Relaxed surfaces of HfZrTaW3 (R3m)

Miller indices refer to the conventional cell with roughly a = 5.4 Å, c = 13.3 Å. A slab's termination, or an adsorbate's site, needn't be the most stable one. Unless it was free, the lattice is the bulk crystal's, which may come from another functional.

A (0001) slab (3 Hf, 3 Ta, 9 W and 3 Zr atoms), relaxed in r2SCAN with the first 8 atoms held:
18
Lattice="5.3817 0 0 -2.6909 4.6607 0 0 0 27.8689" pbc="T T F"
Zr 2.691 1.554 11.409
Ta 0 3.107 11.98
Hf 0 0 12.551
W -1.345 2.331 14.219
W 1.345 2.331 14.219
W 0 4.66 14.219
Zr 0 0 15.889
Ta 2.691 1.554 16.459
Ta 0 0 7.626
Hf 2.691 1.554 8.314
W 0 1.55 9.726
W -1.349 3.886 9.726
W 1.349 3.886 9.726
Hf 0 3.107 17.019
W 1.319 0.761 18.682
W 4.063 0.761 18.682
W 2.691 3.138 18.682
Zr 0 3.107 20.09

A (0001) slab (6 Hf, 6 Ta, 18 W and 6 Zr atoms), relaxed in r2SCAN with the first 14 atoms held:
36
Lattice="5.3817 0 0 0 9.3214 0 0 0 28.4392" pbc="T T F"
Ta 0 3.107 11.98
Ta 2.691 7.768 11.98
Hf 0 0 12.551
Hf 2.691 4.661 12.551
W 2.691 -0.001 14.219
W 1.345 2.331 14.219
W 4.037 2.331 14.219
W 0 4.66 14.219
W 1.346 6.991 14.219
W 4.036 6.991 14.219
Zr 0 0 15.889
Zr 2.691 4.661 15.889
Ta 2.691 1.554 16.459
Ta 0 6.214 16.459
Ta 0 9.317 7.662
Hf 2.691 1.6 8.35
Hf 0 6.193 8.363
W 0 1.583 9.721
W 1.359 3.922 9.731
W 4.022 3.922 9.731
W 2.691 6.19 9.739
W 1.347 8.544 9.737
W 4.035 8.544 9.737
Zr 2.691 1.567 11.44
Zr 0 6.196 11.422
Hf 0 3.126 17.031
Hf 2.691 7.751 17.009
W 1.349 0.778 18.693
W 4.033 0.778 18.693
W 2.691 3.132 18.689
W 1.361 5.4 18.692
W 4.021 5.4 18.692
W 0 7.744 18.703
Zr 0 3.156 20.137
Zr 2.691 7.695 20.145
Ta 0 0.041 20.765

A (01-15) slab (10 Hf, 10 Ta, 30 W and 10 Zr atoms), relaxed in r2SCAN with the first 18 atoms held:
60
Lattice="9.362 0 0 -3.0936 10.3092 0 0 0 26.642" pbc="T T F"
Zr 1.684 3.315 11.275
Zr 0.137 8.469 11.275
W 6.379 1.914 12.157
W 4.832 7.069 12.157
Hf 1.714 0.514 13.04
Hf 0.168 5.669 13.04
W 4.833 0.046 13.321
Ta -0.621 2.623 13.321
W 4.06 2.623 13.321
W 3.286 5.201 13.321
Ta -2.168 7.778 13.321
W 2.513 7.777 13.321
Zr 6.405 4.732 13.603
Zr 4.859 9.886 13.603
W 1.739 3.331 14.485
W 0.192 8.486 14.485
Hf 6.436 1.931 15.368
Hf 4.889 7.086 15.368
W 4.698 4.22 7.749
Hf 0.11 2.809 8.575
Ta 7.028 4.914 8.647
Hf -1.373 8.044 8.564
W 3.238 2.406 8.724
W 2.469 4.903 8.736
W 0.884 10.021 8.749
Ta 5.523 10.083 8.707
W 1.577 7.578 8.755
Zr 6.29 1.973 9.054
Zr 4.786 6.963 9.058
W 1.664 0.49 9.792
W 0.095 5.659 9.797
Hf 3.255 9.406 10.72
Hf 4.814 4.251 10.755
Ta 4.025 1.189 10.99
W 8.69 1.196 10.958
W 7.913 3.791 10.966
Ta 2.469 6.375 10.987
W 7.14 6.353 10.971
W 6.368 8.933 10.962
Ta 4.108 4.029 15.649
Ta 2.554 9.211 15.643
W 0.196 1.468 15.689
W -0.576 4.046 15.671
W -1.347 6.609 15.675
W -2.122 9.198 15.69
Zr 3.318 0.996 15.932
Zr 1.76 6.15 15.875
W 6.469 4.741 16.846
W 4.911 9.908 16.847
Hf 1.783 3.46 17.541
Hf 0.294 8.409 17.543
Ta 1.109 0.332 17.918
W 5.673 0.364 17.885
W 4.986 2.822 17.883
W 4.088 5.49 17.9
W 3.318 7.998 17.907
Ta -0.457 5.486 17.984
Zr 7.944 2.349 18.141
Zr 6.458 7.597 18.132
W 1.864 6.178 18.893

A (10-14) slab (5 Hf, 5 Ta, 15 W and 5 Zr atoms), relaxed in r2SCAN with the first 12 atoms held:
30
Lattice="5.3817 0 0 0 7.6606 0 0 0 27.2743" pbc="T T F"
Hf 0 0.205 11.598
W 1.346 3.071 11.589
W 4.036 3.071 11.589
Zr 2.691 5.938 11.58
W 2.691 1.181 12.951
Ta 0 5.011 12.952
Zr 0 2.157 14.306
Hf 2.691 4.085 14.323
W 1.345 6.95 14.314
W 4.037 6.95 14.314
Ta 2.691 1.23 15.677
W 0 5.061 15.676
Ta 0 4.823 7.609
W 2.691 1.205 7.679
W 1.342 6.848 8.82
W 4.04 6.848 8.82
Zr 0 2.05 8.903
Hf 2.691 3.994 8.954
Ta 2.691 1.126 10.209
W 0 4.96 10.183
Zr 2.691 6.055 17.042
Hf 0 0.265 17.072
W 1.346 3.167 17.061
W 4.036 3.167 17.061
W 2.691 1.273 18.431
Ta 0 5.104 18.444
Zr 0 2.126 19.627
Hf 2.691 4.239 19.553
W 1.358 7.043 19.643
W 4.024 7.043 19.643

A (11-20) slab (5 Hf, 5 Ta, 15 W and 5 Zr atoms), relaxed in r2SCAN with the first 12 atoms held:
30
Lattice="5.4518 0 0 0.1393 7.6594 0 0 0 27.1093" pbc="T T F"
Hf 0.009 0.006 11.537
Zr 2.752 1.909 11.537
Ta 1.45 4.787 11.537
W 4.175 4.787 11.537
W 0.052 2.872 12.883
W 2.848 6.701 12.882
W 1.38 0.958 14.228
Ta 4.106 0.957 14.228
Hf 2.805 3.836 14.228
Zr 5.548 5.738 14.228
W 0.052 2.872 15.573
W 2.848 6.701 15.573
W 0.168 3.028 7.711
W 2.744 6.547 7.708
Ta 4.107 0.963 8.746
W 1.385 0.964 8.82
Hf 2.823 3.839 8.903
Zr 5.533 5.731 8.87
W 5.497 2.863 10.172
W 2.854 6.71 10.169
Zr 2.75 1.884 16.944
Ta 1.449 4.792 16.924
Hf 0.014 0.027 16.96
W 4.175 4.791 16.958
W 5.499 2.859 18.283
W 2.854 6.72 18.289
Hf 2.782 3.761 19.396
W 1.389 0.976 19.46
Zr 0.12 5.796 19.467
Ta 4.104 0.972 19.619

A (01-12) slab (8 Hf, 8 Ta, 24 W and 8 Zr atoms), relaxed in r2SCAN with the first 20 atoms held:
48
Lattice="5.4518 0 0 0 10.7634 0 0 0 30.3189" pbc="T T F"
Zr 0.096 2.691 12.281
Zr 0.096 8.073 12.281
W 2.848 1.345 13.244
W 2.848 4.037 13.244
W 2.848 6.727 13.244
W 2.848 9.418 13.244
Hf 0.148 0 14.208
Hf 0.148 5.382 14.208
W 1.519 2.691 15.16
Ta 4.245 2.691 15.159
W 1.519 8.073 15.16
Ta 4.245 8.073 15.159
Zr 2.891 0 16.111
Zr 2.891 5.382 16.111
W 0.191 1.346 17.074
W 0.191 4.036 17.074
W 0.191 6.728 17.074
W 0.191 9.418 17.074
Hf 2.944 2.691 18.038
Hf 2.944 8.073 18.038
Ta 4.083 2.691 7.601
W 1.513 2.691 7.79
Zr 2.774 0.065 8.561
Zr 2.774 5.317 8.561
W 0.048 1.322 9.413
W 0.048 4.06 9.413
W 0.031 6.792 9.483
W 0.031 9.353 9.483
Hf 2.811 2.691 10.405
Hf 2.806 8.073 10.427
Ta 1.446 5.401 11.327
W 4.167 5.403 11.318
Ta 1.446 10.745 11.327
W 4.167 10.742 11.318
Ta 1.595 0.019 18.988
W 4.32 0.02 19.002
Ta 1.595 5.363 18.988
W 4.32 5.362 19.002
Zr 0.234 2.691 19.915
Zr 0.225 8.073 19.902
W 3.003 1.405 20.847
W 3.003 3.976 20.847
W 2.988 6.699 20.918
W 2.988 9.446 20.918
Hf 0.249 5.475 21.699
Hf 0.249 10.671 21.699
W 1.501 8.073 22.524
Ta 4.408 8.073 22.736

A (10-11) slab (4 Hf, 4 Ta, 12 W and 4 Zr atoms), relaxed in r2SCAN with the first 12 atoms held:
24
Lattice="5.3817 0 0 -2.6909 4.7415 0 0 0 30.959" pbc="T T F"
Ta 0 1.667 11.903
W -1.345 4.037 11.904
W 1.345 4.037 11.904
Hf 2.691 1.698 13.558
W 0 3.274 14.105
Zr 0 0.11 14.652
Ta 2.691 0.14 16.307
W -1.346 2.51 16.307
W 1.346 2.51 16.307
Hf 0 0.171 17.962
W 2.691 1.747 18.508
Zr 0 3.325 19.056
Ta 2.691 3.181 7.475
W 1.361 0.847 7.655
W 4.021 0.847 7.655
Hf 0 3.222 9.085
W 0 0.039 9.707
Zr 2.691 1.64 10.235
W 1.349 0.98 20.699
W 4.033 0.98 20.699
Ta 2.691 3.349 20.704
Hf 0 3.368 22.241
W 0 0.253 22.803
Zr 2.691 1.752 23.31

A (11-23) slab (10 Hf, 10 Ta, 30 W and 10 Zr atoms), relaxed in r2SCAN with the first 18 atoms held:
60
Lattice="9.3214 0 0 -3.1071 10.4516 0 0 0 26.5335" pbc="T T F"
Hf 3.107 1.079 11.254
Hf 1.554 6.304 11.254
W 7.767 2.509 12.113
W 6.214 7.734 12.113
Zr 3.107 3.94 12.973
Zr 1.554 9.166 12.973
W 0.777 1.816 13.267
W 5.438 1.816 13.266
Ta 0 4.429 13.267
W -0.777 7.041 13.267
W 3.884 7.042 13.266
Ta -1.554 9.655 13.267
Hf 6.214 4.919 13.561
Hf 4.661 10.145 13.561
W 3.107 1.123 14.42
W 1.553 6.349 14.42
Zr 7.768 2.555 15.28
Zr 6.214 7.78 15.28
W 7.744 5.213 7.747
Zr 4.606 1.488 8.479
Zr 3.154 6.754 8.47
Ta -0.03 7.186 8.635
Ta 1.6 1.958 8.651
W 5.529 4.624 8.717
W 0.71 4.642 8.761
W 4.012 9.787 8.81
W -0.765 9.895 8.803
Hf 7.755 2.593 9.108
Hf 6.267 7.601 9.051
W 3.112 3.891 9.759
W 1.548 9.122 9.786
Zr 0.001 0.117 10.655
Zr -1.551 5.356 10.724
Ta 6.213 0.599 10.923
W 0.784 3.188 10.941
W -0.774 8.432 10.94
W 3.894 8.421 10.923
W 5.44 3.205 10.961
Ta 4.66 5.806 10.964
W 0.784 0.424 15.601
W 5.425 0.433 15.601
Ta 4.656 3.051 15.57
W -0.779 5.673 15.597
W 3.877 5.654 15.573
Ta 3.101 8.263 15.599
Hf 1.553 3.502 15.821
Hf -0.001 8.743 15.867
W 6.203 4.967 16.778
W 4.671 10.186 16.753
Zr 3.066 1.238 17.528
Zr 1.569 6.289 17.467
W -2.35 9.398 17.74
W 2.272 9.541 17.739
W -0.719 4.205 17.771
W 3.798 4.23 17.821
Ta 0.024 1.67 17.91
Ta -1.605 6.897 17.888
Hf 6.176 2.101 18.001
Hf 4.725 7.369 17.995
W 1.572 3.649 18.787

A (02-21) slab (10 Hf, 10 Ta, 30 W and 10 Zr atoms), relaxed in r2SCAN with the first 18 atoms held:
60
Lattice="9.483 0 0 3.0542 10.321 0 0 0 26.4804" pbc="T T F"
Zr 3.164 1.87 11.229
Zr 4.691 7.03 11.229
Ta 7.936 0.458 12.092
Ta 9.463 5.618 12.092
Hf 4.752 4.206 12.955
Hf 6.279 9.367 12.955
W 0.823 1.159 13.24
W 5.565 1.16 13.241
W 1.587 3.74 13.24
W 2.35 6.32 13.24
W 7.092 6.32 13.241
W 3.114 8.901 13.24
Zr 7.906 3.273 13.525
Zr 9.433 8.433 13.525
Ta 3.194 1.861 14.388
Ta 4.721 7.021 14.388
Hf 7.966 0.449 15.251
Hf 9.493 5.609 15.251
Ta 10.994 7.974 7.643
Hf 4.668 1.43 8.524
Hf 6.326 6.537 8.532
W 1.646 1.001 8.739
W 2.324 3.438 8.742
W 3.06 6.147 8.705
W 3.806 8.635 8.723
W 8.738 8.626 8.727
W 7.197 3.488 8.827
Zr 7.917 0.379 9
Zr 9.486 5.685 8.993
Ta 4.711 4.218 9.749
Ta 6.259 9.376 9.746
Hf 9.503 2.798 10.655
Hf 11.028 7.959 10.694
W 6.321 2.327 10.915
W 2.345 4.903 10.929
W 7.094 4.92 10.919
W 7.869 7.503 10.939
W 3.878 10.091 10.925
W 8.626 10.074 10.941
W 0.822 2.577 15.547
W 7.09 7.728 15.539
W 7.845 10.296 15.54
W 5.564 2.555 15.571
W 6.339 5.155 15.576
W 2.347 7.712 15.551
Zr 3.16 4.68 15.836
Zr 4.684 9.841 15.777
Ta 7.942 3.26 16.731
Ta 9.458 8.426 16.735
Hf 3.161 1.773 17.443
Hf 4.747 7.123 17.438
W 5.413 4.001 17.65
W 10.35 4.024 17.73
W 11.027 6.479 17.735
W 9.612 1.335 17.769
W 6.974 9.173 17.752
W 11.918 9.154 17.756
Zr 6.327 0.944 18.012
Zr 7.986 6.05 18.016
Ta 4.723 9.825 18.839

A (10-17) slab (6 Hf, 6 Ta, 18 W and 6 Zr atoms), relaxed in r2SCAN with the first 14 atoms held:
36
Lattice="5.3817 0 0 -2.6909 11.7615 0 0 0 25.4201" pbc="T T F"
Zr 0 7.561 10.819
W 0 2.616 11.05
Hf 2.691 9.432 11.283
W 1.346 0.461 11.938
W 4.036 0.461 11.938
Ta 2.691 6.342 11.938
Zr 2.691 3.252 12.595
W 0 10.068 12.826
Hf 0 5.123 13.058
Ta 0 2.033 13.714
W -1.346 7.913 13.713
W 1.346 7.913 13.713
Zr 2.691 10.704 14.37
W 2.691 5.759 14.601
W 0.001 11.281 7.742
Hf -0.001 6.418 7.989
W -1.334 9.068 8.438
W 1.335 9.068 8.439
Ta 0.001 3.158 8.464
Zr 0 0.072 9.094
W 2.691 7.007 9.261
Hf 2.691 1.948 9.592
W 1.344 4.776 10.115
W 4.038 4.776 10.115
Ta 0 10.648 10.192
Hf 2.691 0.768 14.795
W 1.352 3.578 15.52
W 4.03 3.578 15.52
Ta 0 9.484 15.509
Zr 0 6.359 16.047
W 0 1.391 16.337
Hf 2.691 8.25 16.473
Ta 2.691 5.238 17.144
W -1.338 11.098 17.137
W 1.339 11.097 17.136
Zr 2.691 1.855 17.679

A (21-31) slab (6 Hf, 6 Ta, 18 W and 6 Zr atoms), relaxed in r2SCAN with the first 14 atoms held:
36
Lattice="5.4518 0 0 -2.5169 11.7999 0 0 0 25.2626" pbc="T T F"
Hf 2.805 3.121 10.776
W 0.191 9.947 10.993
Zr 0.096 4.974 11.21
W 0.052 1.876 11.866
Ta -1.206 7.776 11.866
W 1.519 7.776 11.866
Hf 2.944 10.579 12.523
W 2.848 5.604 12.74
Zr 2.752 0.631 12.957
Ta 1.45 3.434 13.613
W 4.175 3.434 13.613
W 0.191 9.333 13.612
Hf 0.148 6.236 14.269
W 0.052 1.262 14.487
W 2.974 6.914 7.791
Zr 2.76 1.937 7.904
Ta 1.453 4.649 8.328
W 4.131 4.639 8.459
W 0.04 10.488 8.54
Hf 0.164 7.432 9.079
W 0.07 2.582 9.254
Zr 2.872 9.308 9.478
Ta 4.113 0.325 10.081
W 1.398 0.356 10.097
W 2.829 6.211 10.143
Zr 2.885 8.048 14.675
W 2.86 4.985 15.368
W -1.153 10.843 15.392
Ta 1.576 10.875 15.411
Hf 2.819 1.876 15.9
W 0.17 8.641 16.206
Zr 0.119 3.725 16.399
W 0.157 0.724 16.918
W 1.523 6.587 16.937
Ta -1.243 6.536 17.089
Hf 2.903 9.144 17.49

A (11-26) slab (6 Hf, 6 Ta, 18 W and 6 Zr atoms), relaxed in r2SCAN with the first 15 atoms held:
36
Lattice="7.6606 0 0 -3.7807 8.5202 0 0 0 24.891" pbc="T T F"
Zr 1.822 5.908 10.505
Ta 2.749 2.919 10.943
W -2.971 7.179 10.943
Hf -0.106 8.451 11.382
W 0.809 1.209 11.804
W -1.082 5.469 11.803
Zr 5.603 2.486 12.226
W 0.809 3.758 12.665
Ta 2.749 8.018 12.665
Hf 3.675 5.03 13.104
W 2.699 2.048 13.525
W 0.809 6.308 13.526
Zr -2.058 7.585 13.948
W 4.59 0.337 14.386
Ta -1.131 4.597 14.386
Ta 6.636 1.255 7.65
W 1.081 5.529 7.697
Hf 3.646 6.786 8.149
W 2.718 3.855 8.437
W 0.928 8.021 8.432
Zr 1.754 0.815 8.846
W 4.673 2.085 9.192
Ta -1 6.357 9.184
Hf -0.097 3.373 9.69
W 6.569 0.39 10.1
W 4.693 4.643 10.054
Hf -0.167 1.59 14.791
W 4.578 2.875 15.264
W 2.741 7.128 15.279
Zr 1.726 4.189 15.607
W 4.607 5.455 16.081
Ta 2.617 1.131 16.157
Hf -0.249 6.75 16.336
W -1.166 3.591 16.746
W -2.96 7.909 16.773
Zr 5.566 0.716 17.111

A (20-25) slab (6 Hf, 6 Ta, 18 W and 6 Zr atoms), relaxed in r2SCAN with the first 14 atoms held:
36
Lattice="5.3817 0 0 -2.6909 11.858 0 0 0 25.3516" pbc="T T F"
Hf 0 10.163 10.809
Ta 2.691 3.293 11.021
Zr 2.691 8.282 11.235
W 1.346 5.494 11.902
W 4.036 5.494 11.902
W 2.691 11.423 11.901
Hf 0 2.707 12.569
Ta 0 7.696 12.782
Zr 2.691 0.827 12.995
W 2.691 3.968 13.662
W -1.345 9.896 13.663
W 1.345 9.896 13.663
Hf 2.691 7.11 14.33
Ta 0 0.24 14.543
Ta 0 6.345 7.666
Zr 0 11.293 7.887
W -1.316 8.573 8.446
W 1.317 8.573 8.446
W 2.691 2.575 8.519
Hf 2.691 5.812 9.135
Ta 2.691 10.689 9.23
Zr 0 3.891 9.518
W 1.345 1.076 10.125
W 4.037 1.076 10.125
W 0 7.017 10.151
Zr 0 5.26 14.72
W 1.347 2.469 15.436
W 4.035 2.469 15.436
W 0 8.396 15.437
Hf 0 11.537 15.951
Ta 2.692 4.698 16.309
Zr 2.69 9.635 16.462
W 0.001 0.949 17.015
W -1.309 6.821 17.05
W 1.309 6.82 17.049
Hf 0.001 4.222 17.57
